Relaxed point defects in ZnV2O6 (C2/m)

Each is one defect in a periodic cell, named by the atoms that it adds and removes. Nearby atoms may have rearranged, and its site needn't be the most stable one. Unless it was free, the lattice is the bulk crystal's, which may come from another functional.

O in place of one V atom (O49V15Zn8, charge -3), loosely relaxed in r2SCAN:
72
Lattice="2.3555 -6.9556 -6.1987 9.2644 -3.4778 0.076 -6.9877 -5.2167 6.1607" pbc="T T T"
O 1.323 -6.979 -4.655
O 6.026 -8.778 -4.432
V 8.999 -10.435 -4.088
V 4.334 -8.716 -4.102
O -0.452 -8.702 -3.554
O 4.284 -7.016 -3.645
O 8.829 -8.71 -3.467
O 4.409 -10.46 -3.346
O 2.732 -8.925 -2.998
O 2.88 -5.171 -2.764
O 7.41 -6.968 -2.668
O 7.468 -10.446 -2.606
V 2.615 -3.571 -2.212
V 7.269 -12.196 -2.08
V 2.591 -10.376 -2.108
V 7.216 -8.699 -2.067
V 7.185 -5.226 -2.1
O 0.935 -3.472 -1.879
O 5.612 -12.223 -1.709
O 5.563 -5.235 -1.664
O 0.964 -10.444 -1.638
O 5.608 -8.656 -1.606
O 2.291 -7.304 -1.425
O 1.069 -6.594 -1.397
O 3.464 -13.862 -0.687
O -1.196 -12.22 -0.735
O 3.512 -10.313 -0.657
O -1.181 -8.764 -0.703
O -1.157 -5.174 -0.727
O 8.072 -5.241 -0.678
O 3.426 -3.488 -0.708
O 3.192 -6.917 -0.305
Zn 4.375 -8.529 -0.069
Zn 4.333 -5.261 -0.14
Zn 0.067 -3.499 -0.106
Zn 4.619 -12.075 -0.029
Zn 4.55 -1.808 0.036
Zn 0.001 -10.442 0.058
Zn 0.098 -6.919 0.173
O -3.458 -10.467 0.622
O 1.199 -1.818 0.6
O 5.896 -10.52 0.672
O 5.703 -6.962 0.67
O 5.757 -3.442 0.7
O 1.162 -12.165 0.751
O 1.186 -8.742 0.772
O 1.218 -5.01 0.814
O -1.069 -3.514 1.531
O 3.681 -12.154 1.682
O -0.968 -10.39 1.758
O 3.693 -8.742 1.809
O -0.917 -6.92 1.775
O 3.749 -5.226 1.756
V -2.668 -3.483 2
V -2.658 -10.517 2.101
V -2.601 -6.978 2.067
V 2.063 -12.179 2.169
V 2.053 -8.691 2.206
V 2.126 -5.153 2.216
O -2.761 -8.669 2.647
O -2.83 -5.215 2.624
O 1.817 -10.442 2.736
O 1.824 -6.943 2.719
O -4.153 -6.96 3.415
O 0.446 -8.68 3.549
O 5.097 -6.978 3.536
O 0.443 -5.184 3.529
V -4.376 -5.254 4.002
V 0.228 -6.912 4.082
O 3.23 -8.713 4.469
O -1.395 -6.926 4.529
Zn 2.303 -8.685 6.175

O in place of one V atom (O49V15Zn8, charge -5), loosely relaxed in r2SCAN:
72
Lattice="2.3555 -6.9556 -6.1987 9.2644 -3.4778 0.076 -6.9877 -5.2167 6.1607" pbc="T T T"
O 5.965 -8.797 -4.628
O 1.363 -7.014 -4.61
V 4.377 -8.672 -4.058
V 9.095 -10.509 -3.89
O 8.616 -8.702 -3.763
O 4.423 -6.98 -3.639
O 4.197 -10.438 -3.436
O -0.393 -8.74 -3.395
O 2.926 -5.204 -2.755
O 6.989 -10.531 -2.729
O 2.833 -8.667 -2.656
O 7.479 -6.977 -2.749
V 2.59 -10.273 -2.159
V 7.023 -12.207 -2.143
V 7.232 -5.26 -2.126
V 2.685 -3.614 -2.136
V 7.415 -8.754 -2.027
O -0.336 -6.724 -2.003
O 1.012 -6.27 -1.903
O 5.381 -12.331 -1.658
O 0.926 -10.368 -1.742
O 5.743 -8.657 -1.705
O 5.626 -5.261 -1.69
O 1.04 -3.475 -1.745
O -1.408 -8.891 -0.787
O 3.393 -14.031 -0.691
O -1.305 -11.986 -0.701
O 3.478 -10.328 -0.681
O 8.105 -5.271 -0.686
O -1.218 -4.825 -0.63
O 3.497 -3.716 -0.634
Zn 1.888 -6.97 -0.424
O 3.719 -7.006 -0.318
Zn -0.132 -10.332 -0.069
Zn 4.615 -11.895 0.037
Zn 4.65 -8.657 -0.047
Zn 0.044 -3.428 -0.001
Zn 4.681 -5.413 0.111
Zn 4.701 -2.3 0.103
O 1.168 -11.955 0.572
O -3.474 -10.497 0.646
O 1.306 -8.624 0.644
O 5.861 -10.333 0.705
O 1.1 -1.764 0.718
O 6.079 -6.936 0.835
O 1.328 -5.232 0.759
O 5.788 -3.795 0.847
O 3.623 -12.186 1.659
O -0.955 -10.294 1.723
O 3.702 -8.778 1.831
O -0.949 -6.936 1.933
O 3.69 -5.305 1.949
O -0.794 -3.493 1.868
V 1.955 -12.157 2.008
V -2.631 -10.483 2.094
V -2.581 -6.933 2.14
V 2.064 -8.705 2.167
V -2.457 -3.486 2.245
V 2.04 -5.227 2.278
O -2.82 -8.661 2.622
O 1.819 -10.439 2.669
O 1.811 -7.001 2.759
O -2.756 -5.216 2.787
O 4.991 -7.004 3.441
O 0.428 -8.723 3.501
O -4.088 -6.971 3.564
O 0.438 -5.233 3.6
V -4.416 -5.217 4.038
V 0.173 -6.961 4.084
O 3.179 -8.76 4.471
O -1.437 -7.007 4.633
Zn 2.26 -8.661 6.173

O in place of one V atom (O49V15Zn8, charge -2, atomic moments summing to 0.9 μB), loosely relaxed in r2SCAN:
72
Lattice="2.3555 -6.9556 -6.1987 9.2644 -3.4778 0.076 -6.9877 -5.2167 6.1607" pbc="T T T"
O 1.336 -6.977 -4.66
O 6.016 -8.787 -4.406
V 9.006 -10.44 -4.114
V 4.324 -8.69 -4.077
O 4.268 -6.974 -3.687
O -0.439 -8.687 -3.553
O 8.843 -8.724 -3.482
O 4.296 -10.506 -3.448
O 2.819 -8.862 -2.845
O 2.844 -5.111 -2.837
O 7.439 -10.445 -2.666
O 7.421 -6.979 -2.674
V 2.604 -3.541 -2.209
V 7.275 -12.162 -2.054
V 2.614 -10.399 -2.113
V 7.198 -8.71 -2.106
V 7.174 -5.23 -2.097
O 0.928 -3.492 -1.837
O 5.639 -12.191 -1.66
O 0.974 -10.425 -1.665
O 5.542 -5.294 -1.674
O 5.582 -8.653 -1.646
O 1.118 -6.974 -1.494
O 2.465 -6.987 -1.532
O -1.163 -5.259 -0.766
O 3.455 -13.861 -0.679
O -1.198 -12.2 -0.686
O 3.516 -10.398 -0.656
O -1.131 -8.626 -0.694
O 8.049 -5.254 -0.672
O 3.434 -3.522 -0.713
O 3.113 -6.973 -0.326
Zn 0.041 -3.488 -0.089
Zn 4.61 -12.14 -0.003
Zn 4.539 -8.715 0.009
Zn 4.491 -5.189 -0.039
Zn 4.512 -1.802 0.047
Zn 0.04 -10.439 0.052
Zn 0.052 -6.924 0.142
O -3.456 -10.418 0.592
O 1.171 -1.809 0.637
O 1.179 -12.15 0.749
O 5.85 -10.402 0.697
O 5.706 -6.974 0.709
O 1.16 -5.14 0.709
O 5.747 -3.491 0.676
O 1.174 -8.747 0.772
O -1.04 -3.509 1.57
O 3.689 -12.123 1.717
O -0.965 -10.362 1.734
O 3.685 -5.268 1.735
O 3.678 -8.71 1.78
O -0.939 -6.897 1.78
V -2.646 -3.472 2.039
V -2.651 -10.471 2.066
V -2.611 -6.939 2.086
V 2.048 -5.204 2.145
V 2.063 -12.176 2.171
V 2.044 -8.7 2.204
O -2.764 -8.631 2.633
O 1.81 -6.96 2.725
O -2.82 -5.186 2.681
O 1.82 -10.439 2.755
O -4.156 -6.928 3.449
O 0.428 -5.218 3.503
O -4.145 -3.466 3.508
O 0.419 -8.691 3.559
V -4.365 -5.226 4.046
V 0.205 -6.924 4.097
O 3.235 -8.694 4.478
O -1.413 -6.924 4.557
Zn 2.308 -8.69 6.171

O in place of one V atom (O49V15Zn8, charge -4, atomic moments summing to 0.9 μB), loosely relaxed in r2SCAN:
72
Lattice="2.3555 -6.9556 -6.1987 9.2644 -3.4778 0.076 -6.9877 -5.2167 6.1607" pbc="T T T"
O 1.275 -7.049 -4.885
O 6.009 -8.834 -4.44
V 9.012 -10.496 -4.154
V 4.33 -8.67 -4.034
O 8.773 -8.734 -3.692
O 4.36 -6.941 -3.722
O 8.71 -12.248 -3.586
O 4.206 -10.454 -3.4
O 7.368 -6.968 -2.86
O 2.786 -5.233 -2.791
O 2.88 -8.701 -2.691
O 7.437 -10.457 -2.624
O 0.749 -7.298 -2.4
V 7.162 -8.688 -2.178
V 2.526 -3.647 -2.234
V 7.211 -12.207 -2.123
V 2.63 -10.293 -2.104
V 7.171 -5.268 -2.125
O 5.531 -8.691 -1.788
O 5.524 -5.265 -1.784
O 0.867 -3.546 -1.825
O 5.561 -12.184 -1.688
O 0.969 -10.331 -1.7
O 0.577 -6.371 -1.485
O -1.229 -8.843 -0.773
O 3.482 -13.768 -0.654
O -1.231 -12.198 -0.652
O 7.892 -8.427 -0.725
O 7.953 -5.48 -0.681
O 3.337 -3.631 -0.714
O 3.515 -10.329 -0.63
O 3.59 -6.939 -0.372
Zn 1.766 -6.957 -0.116
Zn 4.749 -15.33 -0.044
Zn 4.663 -11.953 0.042
Zn 0.053 -10.268 0.035
Zn 4.556 -8.564 -0.046
Zn 4.48 -5.289 -0.047
Zn -0.04 -3.542 -0.049
Zn 4.409 -2.096 0.022
O 1.281 -11.919 0.673
O 5.933 -10.411 0.726
O -3.419 -10.338 0.654
O 5.613 -3.681 0.683
O 1.149 -1.823 0.71
O 1.301 -8.68 0.812
O 5.963 -7.192 0.758
O 1.263 -5.174 0.811
O -0.92 -10.27 1.738
O 3.723 -12.121 1.779
O -0.892 -3.521 1.758
O 3.733 -8.756 1.862
O 3.703 -5.228 1.9
O -0.915 -6.974 1.972
V 2.048 -12.157 2.115
V -2.582 -10.434 2.132
V -2.543 -3.552 2.136
V -2.553 -6.966 2.158
V 2.129 -8.706 2.323
V 2.077 -5.193 2.3
O -2.802 -8.678 2.721
O 1.848 -10.433 2.799
O 1.855 -6.964 2.809
O -2.739 -5.25 2.827
O -4.166 -6.976 3.514
O 5.063 -7.022 3.533
O 0.419 -5.199 3.588
O 0.479 -8.686 3.683
V 0.185 -6.904 4.141
V -4.356 -5.275 4.073
O 3.206 -8.729 4.48
O -1.407 -6.953 4.696

Zn in place of one O atom (O47V16Zn9, charge +4), relaxed in r2SCAN:
72
Lattice="2.3555 -6.9556 -6.1987 9.2644 -3.4778 0.076 -6.9877 -5.2167 6.1607" pbc="T T T"
O 6.099 -8.625 -4.389
O 1.416 -6.925 -4.271
V 8.847 -10.424 -3.978
V 4.479 -8.648 -3.966
O 4.208 -10.451 -3.546
O -0.448 -8.661 -3.503
O 8.783 -8.725 -3.376
O 4.178 -6.932 -3.372
O 7.341 -10.464 -2.746
V 2.259 -6.958 -2.694
O 7.488 -6.921 -2.556
O 2.854 -8.681 -2.548
O 2.832 -5.249 -2.472
V 2.539 -10.501 -2.217
V 2.52 -3.427 -2.151
V 7.156 -8.677 -2.094
V 7.22 -12.174 -2.032
V 7.275 -5.183 -2.049
O 0.885 -10.483 -1.865
O 5.477 -8.708 -1.773
O 0.883 -3.41 -1.77
O 5.595 -12.212 -1.677
O 5.625 -5.177 -1.691
O 1.065 -6.985 -1.558
O 3.488 -13.977 -0.774
O 3.334 -10.724 -0.755
O -1.16 -12.162 -0.685
O -1.209 -8.702 -0.675
O -1.361 -5.423 -0.725
O 3.337 -3.189 -0.692
O 8.124 -5.05 -0.597
Zn 4.646 -9.351 -0.178
Zn 4.596 -4.633 -0.206
Zn -4.571 -12.104 -0.057
Zn -0.006 -10.527 -0.051
Zn -0.007 -13.722 -0.005
Zn 4.599 -12.42 0.034
Zn -0.179 -6.992 -0.035
Zn 0.107 -3.135 0.007
O 1.04 -8.862 0.599
O 0.97 -5.028 0.575
O 1.218 -12.169 0.738
O 5.865 -10.606 0.707
O -3.488 -10.514 0.745
O 5.842 -3.359 0.701
O 6.021 -6.916 0.797
O 1.232 -1.585 0.795
O 3.585 -8.706 1.331
O 3.529 -5.248 1.293
Zn 4.217 -6.963 1.64
O -0.959 -10.475 1.693
O 3.698 -12.268 1.801
O -0.938 -7.016 1.753
O -0.78 -3.364 1.769
V 1.868 -5.153 1.943
V 1.927 -8.755 1.978
V -2.587 -6.999 2.097
V 2.062 -12.179 2.185
V -2.551 -10.432 2.159
V -2.397 -3.487 2.17
O 1.857 -6.965 2.449
O -2.768 -5.231 2.642
O 1.89 -10.414 2.688
O -2.821 -8.715 2.738
O 0.424 -5.269 3.337
O 0.469 -8.701 3.4
O -4.235 -6.925 3.361
O 5.034 -6.956 3.464
V 0.224 -6.984 3.998
V -4.346 -5.248 4.054
O 3.291 -8.68 4.462
O -1.371 -6.97 4.488

Zn in place of one O atom (O47V16Zn9, charge +3, atomic moments summing to 0.9 μB), loosely relaxed in r2SCAN:
72
Lattice="2.3555 -6.9556 -6.1987 9.2644 -3.4778 0.076 -6.9877 -5.2167 6.1607" pbc="T T T"
O 6.09 -8.614 -4.386
O 1.415 -6.934 -4.26
V 8.821 -10.419 -4.01
V 4.474 -8.648 -3.955
O 4.229 -10.465 -3.559
O -0.458 -8.703 -3.485
O 8.773 -8.685 -3.358
O 4.166 -6.929 -3.367
O 7.343 -10.465 -2.734
V 2.248 -6.96 -2.703
O 2.858 -8.716 -2.554
O 7.468 -6.907 -2.546
O 2.828 -5.217 -2.485
V 2.547 -10.498 -2.222
V 2.517 -3.432 -2.158
V 7.168 -8.678 -2.099
V 7.241 -12.176 -2.036
V 7.267 -5.18 -2.043
O 0.897 -10.502 -1.859
O 5.478 -8.708 -1.786
O 0.878 -3.401 -1.766
O 5.607 -12.222 -1.691
O 5.615 -5.168 -1.692
O 1.058 -6.989 -1.557
O 3.487 -13.977 -0.772
O 3.359 -10.739 -0.76
O -1.153 -12.168 -0.675
O -1.2 -8.707 -0.668
O -1.36 -5.407 -0.72
O 3.338 -3.176 -0.698
O 8.114 -5.051 -0.589
Zn 4.647 -9.348 -0.19
Zn 4.593 -4.615 -0.201
Zn 0.009 -13.73 -0.001
Zn 4.599 -12.411 0.021
Zn -4.588 -12.105 -0.027
Zn -0.002 -10.535 -0.045
Zn -0.177 -6.977 -0.046
Zn 0.105 -3.143 0.009
O 1.044 -8.874 0.601
O 0.976 -5.042 0.572
O 1.213 -12.165 0.741
O 5.87 -10.594 0.702
O -3.491 -10.502 0.748
O 5.82 -3.321 0.655
O 6.02 -6.932 0.791
O 1.227 -1.59 0.803
O 3.587 -8.716 1.329
O 3.533 -5.266 1.285
Zn 4.229 -6.974 1.643
O -0.969 -10.474 1.7
O -0.935 -7.006 1.742
O 3.703 -12.258 1.798
O -0.772 -3.374 1.769
V 1.876 -5.164 1.942
V 1.93 -8.768 1.981
V -2.585 -6.98 2.094
V 2.065 -12.195 2.192
V -2.562 -10.422 2.167
V -2.396 -3.467 2.17
O 1.87 -6.977 2.449
O -2.772 -5.226 2.649
O 1.885 -10.415 2.702
O -2.813 -8.698 2.731
O 0.442 -5.278 3.331
O 0.465 -8.698 3.398
O -4.237 -6.919 3.356
O 5.02 -6.976 3.473
V 0.23 -6.982 3.995
V -4.349 -5.255 4.068
O 3.289 -8.691 4.491
O -1.367 -6.951 4.471

Zn in place of one O atom (O47V16Zn9, charge +1, atomic moments summing to 0.9 μB), relaxed in r2SCAN:
72
Lattice="2.3555 -6.9556 -6.1987 9.2644 -3.4778 0.076 -6.9877 -5.2167 6.1607" pbc="T T T"
O 1.393 -6.965 -4.413
O 6.082 -8.684 -4.33
V 8.995 -10.462 -4.036
V 4.417 -8.695 -3.979
O -0.454 -8.714 -3.553
O 4.202 -10.422 -3.461
O 8.891 -8.708 -3.352
O 4.2 -6.929 -3.399
O 2.769 -8.727 -2.669
O 7.371 -6.936 -2.694
O 7.461 -10.451 -2.639
O 2.781 -5.163 -2.627
V 7.076 -8.675 -2.152
V 7.204 -12.224 -2.133
V 2.594 -10.458 -2.114
V 2.762 -6.968 -2.077
V 2.667 -3.435 -2.083
V 7.228 -5.223 -2.047
O 5.587 -12.218 -1.695
O 0.953 -10.51 -1.745
O 5.466 -8.716 -1.687
O 5.593 -5.197 -1.634
O 0.976 -3.583 -1.628
Zn 0.609 -5.587 -1.46
O -1.175 -8.857 -0.773
O -1.292 -5.105 -0.812
O 3.473 -13.914 -0.673
O -1.178 -12.238 -0.743
O 3.438 -10.483 -0.658
O 3.437 -6.996 -0.562
O 8.092 -5.182 -0.604
O 3.502 -3.383 -0.639
Zn 0.132 -7.496 -0.1
Zn -0.002 -13.906 -0.001
Zn 4.617 -12.16 0.013
Zn -4.632 -12.066 0.011
Zn -0.017 -10.629 -0.041
Zn 4.611 -8.792 0.082
Zn 4.674 -5.24 0.088
Zn 0.046 -3.177 0.074
O 1.167 -12.232 0.706
O 5.801 -10.471 0.708
O -3.473 -10.423 0.696
O 1.259 -8.933 0.674
O 5.838 -7.001 0.72
O 1.267 -5.019 0.66
O 5.829 -3.441 0.706
O 1.252 -1.649 0.747
O -0.939 -7.033 1.524
O 3.659 -12.185 1.73
O -0.975 -10.447 1.68
O -0.939 -3.469 1.71
O 3.703 -8.733 1.817
O 3.709 -5.218 1.784
V -2.531 -6.964 2.03
V 2.037 -12.187 2.144
V -2.589 -10.408 2.122
V 2.042 -5.201 2.112
V -2.578 -3.521 2.085
V 2.052 -8.755 2.153
O 1.772 -6.988 2.588
O -2.751 -5.269 2.643
O -2.768 -8.677 2.709
O 1.874 -10.477 2.783
O -4.248 -6.97 3.443
O 0.471 -8.721 3.496
O 5.083 -7.006 3.492
O 0.489 -5.238 3.47
V -4.425 -5.243 4.021
V 0.28 -6.967 4.068
O -1.353 -6.954 4.446
O 3.226 -8.678 4.555

Zn in place of one V atom (O48V15Zn9, charge -3), relaxed in r2SCAN:
72
Lattice="2.3555 -6.9556 -6.1987 9.2644 -3.4778 0.076 -6.9877 -5.2167 6.1607" pbc="T T T"
Zn 7.147 -8.956 -5.993
O 1.476 -6.966 -4.526
O 6.051 -8.751 -4.354
V 4.382 -8.652 -4.016
V 9.227 -10.46 -3.753
O 4.315 -6.922 -3.575
O 4.155 -10.453 -3.487
O -0.46 -8.759 -3.502
O 8.764 -8.64 -3.445
O 2.86 -8.702 -2.669
O 7.362 -6.922 -2.672
O 2.887 -5.13 -2.713
O 7.33 -10.45 -2.546
V 7.14 -12.216 -2.139
V 2.609 -10.368 -2.145
V 7.151 -8.692 -2.106
V 7.243 -5.213 -2.051
V 2.682 -3.499 -2.078
O 0.603 -6.932 -1.997
Zn 2.506 -6.893 -1.909
O 0.949 -10.441 -1.769
O 5.519 -12.25 -1.672
O 5.53 -8.677 -1.669
O 1.037 -3.47 -1.68
O 5.644 -5.134 -1.588
O -1.251 -8.817 -0.781
O -1.205 -12.115 -0.724
O 3.435 -10.426 -0.672
O -1.235 -5.115 -0.749
O 3.488 -13.919 -0.629
O 8.147 -5.249 -0.629
O 3.538 -3.487 -0.613
O 3.523 -6.868 -0.352
Zn -0.06 -6.957 -0.211
Zn -0.045 -10.477 -0.067
Zn 4.586 -12.089 0.025
Zn 4.46 -8.505 -0.021
Zn 0.013 -3.486 -0.022
Zn 4.567 -5.293 0.095
O -3.45 -10.411 0.637
O 1.177 -8.702 0.626
O 1.121 -12.209 0.664
O 5.761 -10.449 0.693
O 5.951 -6.982 0.743
O 1.219 -5.203 0.664
O 1.225 -1.723 0.706
O 5.851 -3.506 1.005
O -0.978 -6.942 1.515
O 3.613 -12.161 1.703
O -0.951 -10.347 1.681
O -0.877 -3.483 1.73
O 3.641 -8.779 1.771
O 3.684 -5.177 1.899
V -2.593 -6.952 2.018
V 1.979 -12.183 2.111
V -2.602 -10.424 2.081
V 1.993 -8.705 2.092
V 2.01 -5.219 2.145
V -2.527 -3.497 2.129
O 1.776 -10.437 2.683
O -2.732 -8.638 2.667
O 1.809 -6.976 2.687
O -2.751 -5.25 2.682
O 0.468 -8.683 3.519
O -4.155 -6.963 3.464
O 5.03 -7.012 3.468
O 0.461 -5.242 3.513
V -4.391 -5.243 4.034
V 0.279 -6.949 4.131
O 3.234 -8.727 4.526
O -1.341 -6.977 4.575
Zn -6.943 -5.227 6.151

Zn in place of one V atom (O48V15Zn9, charge -2, atomic moments summing to 0.8 μB), loosely relaxed in r2SCAN:
72
Lattice="2.3555 -6.9556 -6.1987 9.2644 -3.4778 0.076 -6.9877 -5.2167 6.1607" pbc="T T T"
Zn 7.143 -8.909 -6.015
O 1.459 -6.956 -4.513
O 6.041 -8.739 -4.387
V 4.383 -8.651 -4.026
V 9.208 -10.456 -3.749
O 4.152 -10.455 -3.507
O -0.46 -8.76 -3.493
O 8.747 -8.649 -3.456
O 4.305 -6.924 -3.545
O 7.385 -6.924 -2.673
O 2.897 -5.139 -2.682
O 7.315 -10.452 -2.557
O 2.878 -8.705 -2.645
V 7.141 -12.222 -2.118
V 2.622 -10.374 -2.125
V 7.161 -8.692 -2.107
V 7.238 -5.211 -2.065
V 2.677 -3.498 -2.069
O 0.576 -6.938 -1.978
Zn 2.45 -6.903 -1.999
O 5.518 -12.243 -1.667
O 0.962 -10.436 -1.749
O 5.526 -8.641 -1.683
O 1.029 -3.473 -1.677
O 5.622 -5.179 -1.61
O -1.261 -8.811 -0.753
O -1.219 -12.132 -0.705
O 3.453 -10.434 -0.657
O -1.25 -5.129 -0.741
O 3.477 -13.925 -0.634
O 8.122 -5.238 -0.636
O 3.539 -3.475 -0.609
O 3.648 -6.863 -0.482
Zn -0.116 -6.998 -0.199
Zn -0.051 -10.488 -0.067
Zn -4.586 -12.178 -0.043
Zn 4.603 -12.122 0.042
Zn 4.6 -8.642 0.03
Zn 0.01 -3.487 -0.027
Zn 4.723 -5.137 0.166
O 1.185 -8.644 0.614
O 1.22 -5.249 0.64
O 1.136 -12.204 0.658
O -3.458 -10.427 0.653
O 5.77 -10.426 0.706
O 1.201 -1.708 0.711
O 5.92 -6.977 0.755
O 5.836 -3.527 0.986
O -0.979 -6.943 1.559
O 3.622 -12.169 1.716
O -0.948 -10.352 1.679
O 3.634 -8.708 1.735
O -0.887 -3.484 1.717
O 3.662 -5.241 1.848
V -2.594 -6.949 2.048
V 1.984 -12.178 2.107
V -2.594 -10.428 2.091
V 1.983 -8.691 2.087
V 1.991 -5.222 2.129
V -2.529 -3.496 2.136
O 1.776 -10.426 2.662
O -2.754 -8.645 2.665
O 1.797 -6.972 2.694
O -2.756 -5.24 2.697
O 0.46 -8.686 3.51
O -4.162 -6.96 3.465
O 5.031 -7.008 3.493
O 0.462 -5.236 3.512
V -4.398 -5.244 4.048
V 0.271 -6.946 4.125
O 3.222 -8.729 4.516
O -1.353 -6.977 4.554

V in place of one O atom (O47V17Zn8, charge +1, atomic moments summing to 3.8 μB), loosely relaxed in r2SCAN:
72
Lattice="2.3555 -6.9556 -6.1987 9.2644 -3.4778 0.076 -6.9877 -5.2167 6.1607" pbc="T T T"
O 5.995 -8.633 -4.628
O 1.363 -6.957 -4.565
V 4.412 -8.628 -4.16
V 9.046 -10.405 -3.991
O 4.119 -10.183 -3.327
O 8.964 -8.734 -3.285
O 4.066 -7.072 -3.337
O -0.305 -8.58 -3.233
O 7.434 -7.006 -2.712
O 2.736 -5.182 -2.738
O 7.367 -10.289 -2.545
V 6.98 -12.115 -2.284
V 7.203 -5.23 -2.207
V 2.566 -3.469 -2.166
V 2.605 -10.446 -2.054
O 2.16 -8.594 -2.134
V 7.25 -8.629 -1.92
V 2.681 -6.852 -1.889
O 5.594 -5.222 -1.757
O 5.428 -12.215 -1.681
O 0.975 -3.376 -1.682
O 0.785 -10.528 -1.535
O 5.639 -8.55 -1.439
V 0.562 -8.706 -1.027
O 3.441 -14.029 -0.801
O -1.158 -8.642 -0.828
O 8.074 -5.164 -0.763
O 3.504 -3.499 -0.746
O 3.441 -10.583 -0.595
O -1.075 -4.985 -0.585
O 3.427 -6.634 -0.435
Zn 4.69 -1.987 -0.099
Zn 4.571 -12.385 0.046
Zn 0.275 -6.333 0.01
Zn -0.131 -11.219 0.065
Zn 4.69 -9.151 0.082
Zn 4.675 -5.133 0.093
Zn -0.052 -3.247 0.066
O 1.24 -12.53 0.645
O 1.223 -8.669 0.581
O 1.094 -1.636 0.643
O -3.488 -10.55 0.654
O 5.946 -10.619 0.662
O 5.992 -6.571 0.83
O 1.359 -4.839 0.777
O 5.773 -3.509 0.783
O -0.85 -6.855 1.633
O -1.014 -10.681 1.678
O 3.784 -8.711 1.69
O 3.703 -12.233 1.763
O -0.88 -3.385 1.925
V -2.478 -7.001 2.037
O 3.774 -5.051 2.039
V 2.056 -12.264 2.116
V -2.646 -10.482 2.11
V 2.169 -8.706 2.189
V -2.557 -3.406 2.199
V 2.06 -5.108 2.282
O 1.75 -10.532 2.492
O 1.816 -6.872 2.52
O -2.845 -5.227 2.495
O -2.661 -8.764 2.584
O 0.453 -8.711 3.341
O -4.147 -7.022 3.288
O 5.111 -6.979 3.521
O 0.495 -5.213 3.476
V -4.447 -5.26 3.816
V 0.241 -6.983 3.932
O 3.121 -8.733 4.189
O -1.406 -6.961 4.306
O -3.732 -5.434 5.331
Zn 2.251 -8.721 6.069

V in place of one O atom (O47V17Zn8, charge +3, atomic moments summing to 1.8 μB), loosely relaxed in r2SCAN:
72
Lattice="2.3555 -6.9556 -6.1987 9.2644 -3.4778 0.076 -6.9877 -5.2167 6.1607" pbc="T T T"
O 6.013 -8.686 -4.581
O 1.375 -6.963 -4.628
V 9.062 -10.384 -4.053
V 4.419 -8.684 -4.149
O 4.107 -10.297 -3.432
O 4.178 -7.027 -3.369
O 8.978 -8.725 -3.334
O -0.241 -8.565 -3.247
O 7.414 -6.974 -2.787
O 7.338 -10.275 -2.708
O 2.452 -5.279 -2.6
V 6.938 -12.057 -2.466
O 2.462 -8.637 -2.287
V 7.213 -5.218 -2.216
V 2.627 -10.457 -2.09
V 7.176 -8.615 -2.055
V 2.492 -3.466 -2.125
V 2.862 -6.839 -1.997
O 5.564 -5.214 -1.854
O 0.879 -3.332 -1.719
O 5.556 -8.603 -1.598
O 0.875 -10.494 -1.523
O 5.676 -12.15 -1.431
V 0.724 -8.594 -1.288
O 3.449 -14.006 -0.813
O -0.849 -8.085 -0.832
O -1.314 -12.38 -0.729
O 3.498 -10.59 -0.679
O 8.024 -5.191 -0.743
O -1.221 -4.978 -0.671
O 3.395 -3.564 -0.701
O 3.54 -6.722 -0.505
Zn 4.625 -2.013 -0.06
Zn 4.729 -5.175 0.042
Zn -0.131 -3.272 0.016
Zn 4.536 -12.525 0.075
Zn -0.012 -11.177 0.072
Zn 4.713 -9.069 0.061
Zn -0.312 -6.46 0.196
O 1.409 -8.6 0.446
O 1.191 -5.153 0.633
O 1.318 -12.491 0.657
O -3.471 -10.598 0.716
O 1.119 -1.691 0.661
O 5.996 -10.44 0.77
O 5.751 -3.561 0.75
O 5.926 -6.643 0.879
O -0.948 -10.475 1.577
O 3.767 -8.697 1.696
O 3.755 -12.177 1.795
O -0.901 -6.969 1.943
O -0.897 -3.427 1.877
V 2.119 -8.676 2.031
V 2.102 -12.232 2.131
V -2.537 -10.473 2.102
V 1.905 -5.183 2.148
O 3.711 -5.144 2.103
V -2.591 -6.996 2.206
V -2.557 -3.424 2.226
O 1.767 -10.463 2.489
O 1.828 -6.957 2.599
O -2.861 -8.814 2.672
O -2.836 -5.199 2.657
O 0.469 -8.725 3.353
O -4.169 -6.985 3.422
O 0.457 -5.23 3.456
O -4.081 -3.415 3.609
V 0.187 -7.023 3.951
V -4.411 -5.199 3.972
O 3.188 -8.707 4.317
O -1.435 -7.023 4.416
Zn 2.27 -8.753 6.08
